Relaxed crystal structures

KCu2H3O2(SeO4)2 (C2/m), relaxed in r2SCAN:
{"group": "C2/m", "cell": {"a": 9.13, "b": 6.421, "c": 7.898, "beta": 117.77}, "sites": [["K", "2a", 0, 0, 0], ["Cu", "4f", 0.25, 0.25, 0.5], ["H", "2c", 0, 0, 0.5], ["H", "4i", 0.1971, 0, 0.7065], ["Se", "4i", 0.4229, 0, 0.2119], ["O", "4i", 0.1507, 0, 0.5673], ["O", "4i", 0.3025, 0, 0.983], ["O", "4i", 0.3134, 0, 0.329], ["O", "8j", 0.0414, 0.2876, 0.2709]]}

K2Sr2CuO2F4 (I4/mmm), relaxed in r2SCAN:
{"group": "I4/mmm", "cell": {"a": 3.801, "c": 24.343}, "sites": [["Cu", "2a", 0, 0, 0], ["O", "4c", 0, 0.5, 0], ["Sr", "4e", 0, 0, 0.4292], ["F", "4e", 0, 0, 0.1009], ["K", "4e", 0, 0, 0.2004], ["F", "4e", 0, 0, 0.3118]]}

KBa2CuO2Cl3 (P4/mmm), relaxed in r2SCAN:
{"group": "P4/mmm", "cell": {"a": 4.144, "c": 12.146}, "sites": [["Cu", "1a", 0, 0, 0], ["O", "2f", 0, 0.5, 0], ["Ba", "2h", 0.5, 0.5, 0.1494], ["Cl", "2g", 0, 0, 0.2454], ["K", "1b", 0, 0, 0.5], ["Cl", "1d", 0.5, 0.5, 0.5]]}

KCa2CuO2Cl3 (Pmma), relaxed in r2SCAN:
{"group": "Pmma", "cell": {"a": 7.792, "b": 3.867, "c": 11.771}, "sites": [["K", "2a", 0, 0, 0], ["Ca", "2f", 0.25, 0.5, 0.3515], ["Ca", "2f", 0.25, 0.5, 0.6168], ["Cu", "2c", 0, 0, 0.5], ["O", "2d", 0, 0.5, 0.5], ["O", "2e", 0.25, 0, 0.4806], ["Cl", "2f", 0.25, 0.5, 0.1002], ["Cl", "4i", 0.0292, 0, 0.7333]]}

KCa2CuO2Cl3 (P4/nmm), relaxed in r2SCAN:
{"group": "P4/nmm", "origin": 1, "cell": {"a": 5.471, "c": 12.12}, "sites": [["K", "2a", 0, 0, 0], ["Cu", "2b", 0, 0, 0.5], ["Cl", "4f", 0, 0, 0.2718], ["Cl", "2c", 0, 0.5, 0.0937], ["Ca", "2c", 0, 0.5, 0.3608], ["Ca", "2c", 0, 0.5, 0.6189], ["O", "4e", 0.25, 0.25, 0.5]]}

KCa2CuO2Cl3 (Amm2), relaxed in r2SCAN:
{"group": "Amm2", "cell": {"a": 3.897, "b": 3.87, "c": 23.009}, "sites": [["Cu", "2a", 0, 0, 0], ["O", "2b", 0.5, 0, -0.0012], ["O", "2a", 0, 0, 0.4981], ["Ca", "2b", 0.5, 0, 0.5747], ["Ca", "2b", 0.5, 0, 0.4383], ["Cl", "2a", 0, 0, 0.114], ["Cl", "2a", 0, 0, 0.8722], ["K", "2a", 0, 0, 0.2541], ["Cl", "2b", 0.5, 0, 0.7051]]}
